Relaxed structures from a DFT study of one Cu atom on free-standing pristine monolayer 1H-NbS2

They can include metastable forms and reference structures, such as a clean host or a free molecule. Learned potentials proposed many of the starting structures, and made any amorphous part.

A slab (CuNb16S32), relaxed in rev-vdW-DF2:
49
Lattice="13.3287 0 0 -6.6643 11.543 0 0 0 17" pbc="T T F"
S 6.669 3.844 6.542
S 5.005 0.951 6.589
S 8.322 0.955 6.597
S -0.009 3.831 6.641
S 3.319 3.858 6.61
S 9.999 3.858 6.6
S -1.674 6.741 6.624
S 1.657 6.739 6.622
S 4.982 6.739 6.609
S 8.343 6.733 6.589
S -3.346 9.627 6.633
S -0.01 9.623 6.627
S 3.342 9.634 6.641
S 1.654 0.965 6.723
S 11.665 0.961 6.714
S 6.657 9.628 6.726
Nb 6.66 1.966 8.149
Nb 5.057 4.777 8.145
Nb 8.289 4.793 8.15
Nb 3.41 1.937 8.173
Nb 9.941 1.953 8.169
Nb -1.678 4.803 8.185
Nb 1.665 4.802 8.186
Nb 6.69 7.618 8.173
Nb -3.359 7.701 8.189
Nb -0.003 7.695 8.183
Nb 3.339 7.699 8.185
Nb -4.951 10.557 8.248
Nb -1.686 10.604 8.19
Nb 1.668 10.598 8.186
Nb -0.004 1.956 8.254
Nb 4.967 10.57 8.254
S 5.039 0.975 9.749
S 8.292 0.976 9.735
S 3.356 3.875 9.723
S 9.966 3.873 9.733
S -1.674 6.738 9.744
S 1.661 6.737 9.745
S 4.986 6.698 9.724
S 8.341 6.692 9.748
S -0.007 9.623 9.742
S 1.796 1.045 9.84
S 6.667 3.845 9.753
S -0.007 3.884 9.78
S 6.659 9.465 9.838
S -3.303 9.601 9.79
S 3.297 9.607 9.78
S 11.524 1.043 9.851
Cu 0 -0.001 10.458

A slab (CuNb16S32), relaxed in rev-vdW-DF2:
49
Lattice="13.3287 0 0 -6.6643 11.543 0 0 0 17" pbc="T T F"
S 1.672 0.969 6.381
S 4.995 0.977 6.43
S 8.319 0.969 6.378
S 11.656 0.996 6.442
S 3.339 3.844 6.423
S 6.65 3.845 6.429
S -0.01 3.852 6.424
S 10 3.851 6.418
S -1.67 6.735 6.384
S 1.657 6.741 6.424
S 4.995 6.725 6.381
S 8.33 6.74 6.425
S -3.339 9.618 6.424
S 0 9.615 6.418
S 3.301 9.609 6.442
S 6.687 9.606 6.436
Nb 5.003 10.579 7.909
Nb 0.062 1.912 7.976
Nb 3.303 1.911 7.986
Nb 6.703 1.903 7.987
Nb 9.934 1.919 7.977
Nb -1.67 4.842 7.977
Nb 1.683 4.799 7.976
Nb 4.996 4.841 7.986
Nb 8.326 4.796 7.976
Nb 3.374 7.648 7.975
Nb -3.299 7.678 7.976
Nb -0.03 7.684 7.977
Nb 6.626 7.653 7.976
Nb -4.98 10.636 7.977
Nb -1.657 10.59 7.977
Nb 1.64 10.639 7.977
S 4.994 0.973 9.538
S 11.659 1.012 9.544
S 3.336 3.846 9.543
S 6.653 3.847 9.539
S 9.995 3.849 9.537
S -0.005 3.851 9.53
S 1.661 6.736 9.529
S 8.327 6.735 9.53
S -3.336 9.622 9.531
S -0.002 9.62 9.537
S 3.287 9.597 9.544
S 6.704 9.596 9.55
S 1.668 0.967 9.584
S 8.324 0.966 9.588
S -1.67 6.736 9.572
S 4.995 6.729 9.583
Cu 4.993 10.583 10.622

A slab (CuNb16S32), relaxed in rev-vdW-DF2:
49
Lattice="13.3287 0 0 -6.6643 11.543 0 0 0 17" pbc="T T F"
S 5.022 0.948 5.94
S 11.632 0.949 5.942
S -0.004 3.88 5.942
S 3.327 3.88 5.945
S -3.308 9.606 5.941
S 6.634 9.608 5.945
S 8.327 0.957 6.001
S 6.675 3.858 5.951
S 9.977 3.859 5.955
S -1.664 6.739 6.001
S 1.662 6.735 5.956
S 4.989 6.739 6.002
S 8.327 6.719 5.951
S -0.004 9.621 5.958
S 3.328 9.621 5.957
S 1.661 0.965 6.061
Nb -0.102 1.982 7.493
Nb 3.435 1.976 7.493
Nb 6.637 1.961 7.531
Nb 10.027 1.959 7.532
Nb -1.682 4.765 7.531
Nb 1.665 4.815 7.52
Nb 5.02 4.766 7.531
Nb 8.328 4.811 7.535
Nb -3.378 7.7 7.53
Nb 0.034 7.712 7.536
Nb 3.3 7.713 7.536
Nb 6.713 7.698 7.531
Nb -4.993 10.466 7.493
Nb 1.668 10.543 7.536
Nb -1.664 10.58 7.519
Nb 4.993 10.579 7.519
S 1.663 0.964 8.964
S 4.997 0.959 9.1
S 8.326 0.965 9.068
S 11.659 0.959 9.1
S 0 3.852 9.1
S 3.325 3.852 9.096
S 6.673 3.855 9.117
S 9.98 3.857 9.114
S -1.671 6.735 9.068
S 1.662 6.718 9.11
S 4.996 6.735 9.068
S 8.327 6.722 9.117
S -3.33 9.621 9.1
S -0.02 9.63 9.108
S 3.343 9.63 9.11
S 6.657 9.622 9.096
Cu 1.671 0.96 11.06
